Relaxed structures: R-3m LiRhO2(0001) on Fd-3m Si(110)

10 cells of LiRhO2(0001) on 4 of Si(110), with [10-10] along [001]; the film is strained by +3.3% and +1.2% in the plane and −2.1% along its normal. The learned potential PET-MAD placed the film on the substrate, for up to three pairs of terminations. DFT then relaxed up to 6 Å on each side of the interface, with the rest of the substrate held and the rest of the film rigid, and the same atoms of each slab alone.

The interface (8 H, 40 Li, 80 O, 40 Rh and 96 Si atoms), relaxed in r2SCAN+rVV10:
264
Lattice="0 5.431 0 -15.3612 0 0 0 0 56" pbc="T T F"
H -15.353 2.223 7.58
H -11.513 2.223 7.58
H -7.673 2.223 7.58
H -3.832 2.223 7.58
H -13.43 4.58 7.579
H -9.589 4.58 7.579
H -5.749 4.58 7.579
H -1.909 4.58 7.579
Si -13.434 0.02 8.795
Si -9.593 0.02 8.795
Si -5.753 0.02 8.795
Si -1.913 0.02 8.795
Si -15.353 1.355 8.796
Si -11.513 1.355 8.796
Si -7.672 1.355 8.796
Si -3.832 1.355 8.796
Si -15.355 2.723 10.696
Si -11.515 2.723 10.696
Si -7.675 2.723 10.696
Si -3.834 2.723 10.696
Si -13.434 4.077 10.694
Si -9.594 4.077 10.694
Si -5.754 4.077 10.694
Si -1.913 4.077 10.694
Si -13.439 0.004 12.609
Si -9.598 0.004 12.609
Si -5.758 0.004 12.609
Si -1.918 0.004 12.609
Si -15.357 1.359 12.608
Si -11.517 1.359 12.608
Si -7.677 1.359 12.608
Si -3.836 1.359 12.608
Si -11.521 2.716 14.523
Si -7.681 2.716 14.523
Si -3.84 2.716 14.523
Si 0 2.716 14.523
Si -13.441 4.073 14.523
Si -9.601 4.073 14.523
Si -5.76 4.073 14.523
Si -1.92 4.073 14.523
Si -13.441 0 16.443
Si -9.601 0 16.443
Si -5.76 0 16.443
Si -1.92 0 16.443
Si -11.521 1.358 16.443
Si -7.681 1.358 16.443
Si -3.84 1.358 16.443
Si 0 1.358 16.443
Si -11.521 2.716 18.363
Si -7.681 2.716 18.363
Si -3.84 2.716 18.363
Si 0 2.716 18.363
Si -13.441 4.073 18.363
Si -9.601 4.073 18.363
Si -5.76 4.073 18.363
Si -1.92 4.073 18.363
Si -13.441 0 20.283
Si -9.601 0 20.283
Si -5.76 0 20.283
Si -1.92 0 20.283
Si -11.521 1.358 20.283
Si -7.681 1.358 20.283
Si -3.84 1.358 20.283
Si 0 1.358 20.283
Si -11.521 2.716 22.203
Si -7.681 2.716 22.203
Si -3.84 2.716 22.203
Si 0 2.716 22.203
Si -13.441 4.073 22.203
Si -9.601 4.073 22.203
Si -5.76 4.073 22.203
Si -1.92 4.073 22.203
Si -13.441 0 24.123
Si -9.601 0 24.123
Si -5.76 0 24.123
Si -1.92 0 24.123
Si -11.521 1.358 24.123
Si -7.681 1.358 24.123
Si -3.84 1.358 24.123
Si 0 1.358 24.123
Si -7.693 2.764 25.967
Si -3.833 2.761 25.969
Si -13.443 4.06 26.046
Si -11.508 2.711 26.05
Si -0.018 2.71 26.053
Si -9.612 4.105 26.113
Si -5.762 4.092 26.079
Si -1.914 4.103 26.114
Si -7.671 1.383 27.807
Si -3.86 1.378 27.808
Si -13.442 0.009 27.94
Si -5.768 0.034 28.021
Si -11.49 1.345 27.983
Si -0.036 1.338 27.984
Si -9.563 5.423 28.131
Si -1.965 5.419 28.135
Si -15.348 2.981 29.618
Si -7.577 2.679 29.71
Si -3.965 2.678 29.708
Si -11.544 2.952 29.651
Si -13.441 4.205 29.941
Si -5.771 4.125 30.016
Si -9.482 3.94 30.108
Si -2.058 3.929 30.111
O -7.5 1.519 30.839
O -4.042 1.52 30.84
Li -9.175 0.921 31.064
Li -2.376 0.9 31.056
Li -5.772 1.099 31.229
Li -14.833 0.633 31.331
Li -12.072 0.646 31.338
O -5.775 4.65 31.616
O -2.422 4.448 31.703
O -9.138 4.471 31.698
O -10.462 1.464 32.302
O -1.085 1.459 32.281
O -13.46 1.476 32.426
O -14.957 4.283 32.434
O -11.967 4.282 32.438
Rh -7.328 5.193 33.064
Rh -4.238 5.213 33.059
Rh -2.77 2.323 33.241
Rh -8.777 2.317 33.271
Rh -10.399 5.129 33.302
Rh -1.164 5.132 33.296
Rh -15.004 2.441 33.362
Rh -11.918 2.441 33.367
Rh -13.463 5.145 33.465
Rh -5.788 2.039 33.597
O -5.784 0.226 34.216
O -8.729 0.57 34.246
O -2.832 0.587 34.237
O -7.279 3.234 34.186
O -4.275 3.202 34.19
O -10.314 3.327 34.31
O -1.253 3.325 34.302
O -15.092 0.633 34.457
O -11.835 0.63 34.462
O -13.465 3.315 34.454
Li -8.847 4.138 35.523
Li -5.783 4.069 35.502
Li -2.74 4.124 35.505
Li -7.465 1.43 35.645
Li -4.095 1.441 35.632
Li -13.467 1.598 35.61
Li -10.485 1.579 35.596
Li -1.089 1.573 35.592
Li -14.999 4.297 35.612
Li -11.934 4.297 35.613
O -15.001 2.358 36.828
O -11.928 2.358 36.828
O -8.856 2.358 36.828
O -5.784 2.358 36.828
O -2.712 2.358 36.828
O -13.465 5.074 36.828
O -10.392 5.074 36.828
O -7.32 5.074 36.828
O -4.248 5.074 36.828
O -1.176 5.074 36.828
Rh -15.001 0.561 37.874
Rh -11.928 0.561 37.874
Rh -8.856 0.561 37.874
Rh -5.784 0.561 37.874
Rh -2.712 0.561 37.874
Rh -13.465 3.276 37.874
Rh -10.392 3.276 37.874
Rh -7.32 3.276 37.874
Rh -4.248 3.276 37.874
Rh -1.176 3.276 37.874
O -13.465 1.478 38.92
O -10.393 1.478 38.92
O -7.32 1.478 38.92
O -4.248 1.478 38.92
O -1.176 1.478 38.92
O -15.001 4.194 38.92
O -11.929 4.194 38.92
O -8.856 4.194 38.92
O -5.784 4.194 38.92
O -2.712 4.194 38.92
Li -15.001 2.371 40.153
Li -11.929 2.371 40.153
Li -8.857 2.371 40.153
Li -5.784 2.371 40.153
Li -2.712 2.371 40.153
Li -13.465 5.087 40.153
Li -10.393 5.087 40.153
Li -7.32 5.087 40.153
Li -4.248 5.087 40.153
Li -1.176 5.087 40.153
O -15.001 0.548 41.388
O -11.928 0.548 41.388
O -8.856 0.548 41.388
O -5.784 0.548 41.388
O -2.712 0.548 41.388
O -13.465 3.264 41.388
O -10.392 3.264 41.388
O -7.32 3.264 41.388
O -4.248 3.264 41.388
O -1.176 3.264 41.388
Rh -13.465 1.466 42.434
Rh -10.392 1.466 42.434
Rh -7.32 1.466 42.434
Rh -4.248 1.466 42.434
Rh -1.176 1.466 42.434
Rh -15.001 4.181 42.434
Rh -11.928 4.181 42.434
Rh -8.856 4.181 42.434
Rh -5.784 4.181 42.434
Rh -2.712 4.181 42.434
O -15.001 2.383 43.48
O -11.929 2.383 43.48
O -8.856 2.383 43.48
O -5.784 2.383 43.48
O -2.712 2.383 43.48
O -13.465 5.099 43.48
O -10.393 5.099 43.48
O -7.32 5.099 43.48
O -4.248 5.099 43.48
O -1.176 5.099 43.48
Li -14.998 0.543 44.705
Li -11.925 0.543 44.705
Li -8.853 0.543 44.705
Li -5.781 0.543 44.705
Li -2.709 0.543 44.705
Li -13.46 3.267 44.681
Li -10.387 3.267 44.681
Li -7.315 3.267 44.681
Li -4.243 3.267 44.681
Li -1.171 3.267 44.681
O -13.467 1.382 45.91
O -10.395 1.382 45.91
O -7.323 1.382 45.91
O -4.25 1.382 45.91
O -1.178 1.382 45.91
O -15.005 4.181 45.942
O -11.933 4.181 45.942
O -8.861 4.181 45.942
O -5.788 4.181 45.942
O -2.716 4.181 45.942
Rh -15.004 2.354 46.925
Rh -11.931 2.354 46.925
Rh -8.859 2.354 46.925
Rh -5.787 2.354 46.925
Rh -2.715 2.354 46.925
Rh -13.467 5.049 47.013
Rh -10.395 5.049 47.013
Rh -7.323 5.049 47.013
Rh -4.251 5.049 47.013
Rh -1.178 5.049 47.013
O -13.468 3.208 47.981
O -10.395 3.208 47.981
O -7.323 3.208 47.981
O -4.251 3.208 47.981
O -1.179 3.208 47.981
O -15.004 0.608 48.061
O -11.931 0.608 48.061
O -8.859 0.608 48.061
O -5.787 0.608 48.061
O -2.715 0.608 48.061
Li -13.466 1.498 48.809
Li -10.394 1.498 48.809
Li -7.322 1.498 48.809
Li -4.25 1.498 48.809
Li -1.178 1.498 48.809

The strained slab of R-3m LiRhO2(0001) alone (40 Li, 80 O and 40 Rh atoms), relaxed in r2SCAN+rVV10:
160
Lattice="0 5.431 0 -15.3612 0 0 0 0 30.72" pbc="T T F"
Li -14.996 0.829 6.672
Li -11.924 0.829 6.672
Li -8.852 0.829 6.672
Li -5.779 0.829 6.672
Li -2.707 0.829 6.672
O -13.46 1.71 7.441
O -10.388 1.71 7.441
O -7.316 1.71 7.441
O -4.244 1.71 7.441
O -1.171 1.71 7.441
O -14.996 4.531 7.514
O -11.924 4.531 7.514
O -8.852 4.531 7.514
O -5.78 4.531 7.514
O -2.708 4.531 7.514
Rh -14.997 2.699 8.486
Rh -11.924 2.699 8.486
Rh -8.852 2.699 8.486
Rh -5.78 2.699 8.486
Rh -2.708 2.699 8.486
Rh -13.46 5.391 8.549
Rh -10.388 5.391 8.549
Rh -7.316 5.391 8.549
Rh -4.244 5.391 8.549
Rh -1.171 5.391 8.549
O -13.46 3.572 9.545
O -10.388 3.572 9.545
O -7.316 3.572 9.545
O -4.244 3.572 9.545
O -1.171 3.572 9.545
O -14.996 0.923 9.571
O -11.924 0.923 9.571
O -8.852 0.923 9.571
O -5.78 0.923 9.571
O -2.708 0.923 9.571
Li -13.462 1.767 10.781
Li -10.39 1.767 10.781
Li -7.318 1.767 10.781
Li -4.245 1.767 10.781
Li -1.173 1.767 10.781
Li -14.998 4.482 10.813
Li -11.926 4.482 10.813
Li -8.854 4.482 10.813
Li -5.782 4.482 10.813
Li -2.709 4.482 10.813
O -14.996 2.642 12.036
O -11.924 2.642 12.036
O -8.851 2.642 12.036
O -5.779 2.642 12.036
O -2.707 2.642 12.036
O -13.46 5.358 12.036
O -10.387 5.358 12.036
O -7.315 5.358 12.036
O -4.243 5.358 12.036
O -1.171 5.358 12.036
Rh -14.996 0.845 13.082
Rh -11.924 0.845 13.082
Rh -8.851 0.845 13.082
Rh -5.779 0.845 13.082
Rh -2.707 0.845 13.082
Rh -13.46 3.56 13.082
Rh -10.387 3.56 13.082
Rh -7.315 3.56 13.082
Rh -4.243 3.56 13.082
Rh -1.171 3.56 13.082
O -13.46 1.762 14.128
O -10.388 1.762 14.128
O -7.315 1.762 14.128
O -4.243 1.762 14.128
O -1.171 1.762 14.128
O -14.996 4.478 14.128
O -11.924 4.478 14.128
O -8.851 4.478 14.128
O -5.779 4.478 14.128
O -2.707 4.478 14.128
Li -14.996 2.655 15.361
Li -11.924 2.655 15.361
Li -8.852 2.655 15.361
Li -5.779 2.655 15.361
Li -2.707 2.655 15.361
Li -13.46 5.371 15.361
Li -10.388 5.371 15.361
Li -7.316 5.371 15.361
Li -4.243 5.371 15.361
Li -1.171 5.371 15.361
O -14.996 0.832 16.596
O -11.924 0.832 16.596
O -8.851 0.832 16.596
O -5.779 0.832 16.596
O -2.707 0.832 16.596
O -13.46 3.547 16.596
O -10.387 3.547 16.596
O -7.315 3.547 16.596
O -4.243 3.547 16.596
O -1.171 3.547 16.596
Rh -13.46 1.75 17.642
Rh -10.387 1.75 17.642
Rh -7.315 1.75 17.642
Rh -4.243 1.75 17.642
Rh -1.171 1.75 17.642
Rh -14.996 4.465 17.642
Rh -11.924 4.465 17.642
Rh -8.851 4.465 17.642
Rh -5.779 4.465 17.642
Rh -2.707 4.465 17.642
O -14.996 2.667 18.688
O -11.924 2.667 18.688
O -8.851 2.667 18.688
O -5.779 2.667 18.688
O -2.707 2.667 18.688
O -13.46 5.383 18.688
O -10.388 5.383 18.688
O -7.315 5.383 18.688
O -4.243 5.383 18.688
O -1.171 5.383 18.688
Li -14.993 0.827 19.913
Li -11.921 0.827 19.913
Li -8.848 0.827 19.913
Li -5.776 0.827 19.913
Li -2.704 0.827 19.913
Li -13.455 3.551 19.888
Li -10.382 3.551 19.888
Li -7.31 3.551 19.888
Li -4.238 3.551 19.888
Li -1.166 3.551 19.888
O -13.462 1.666 21.118
O -10.39 1.666 21.118
O -7.318 1.666 21.118
O -4.245 1.666 21.118
O -1.173 1.666 21.118
O -15 4.465 21.15
O -11.928 4.465 21.15
O -8.856 4.465 21.15
O -5.783 4.465 21.15
O -2.711 4.465 21.15
Rh -14.999 2.639 22.133
Rh -11.927 2.639 22.133
Rh -8.854 2.639 22.133
Rh -5.782 2.639 22.133
Rh -2.71 2.639 22.133
Rh -13.463 5.333 22.22
Rh -10.39 5.333 22.22
Rh -7.318 5.333 22.22
Rh -4.246 5.333 22.22
Rh -1.173 5.333 22.22
O -13.463 3.492 23.189
O -10.39 3.492 23.189
O -7.318 3.492 23.189
O -4.246 3.492 23.189
O -1.174 3.492 23.189
O -14.999 0.892 23.269
O -11.927 0.892 23.269
O -8.854 0.892 23.269
O -5.782 0.892 23.269
O -2.71 0.892 23.269
Li -13.462 1.782 24.017
Li -10.389 1.782 24.017
Li -7.317 1.782 24.017
Li -4.245 1.782 24.017
Li -1.173 1.782 24.017
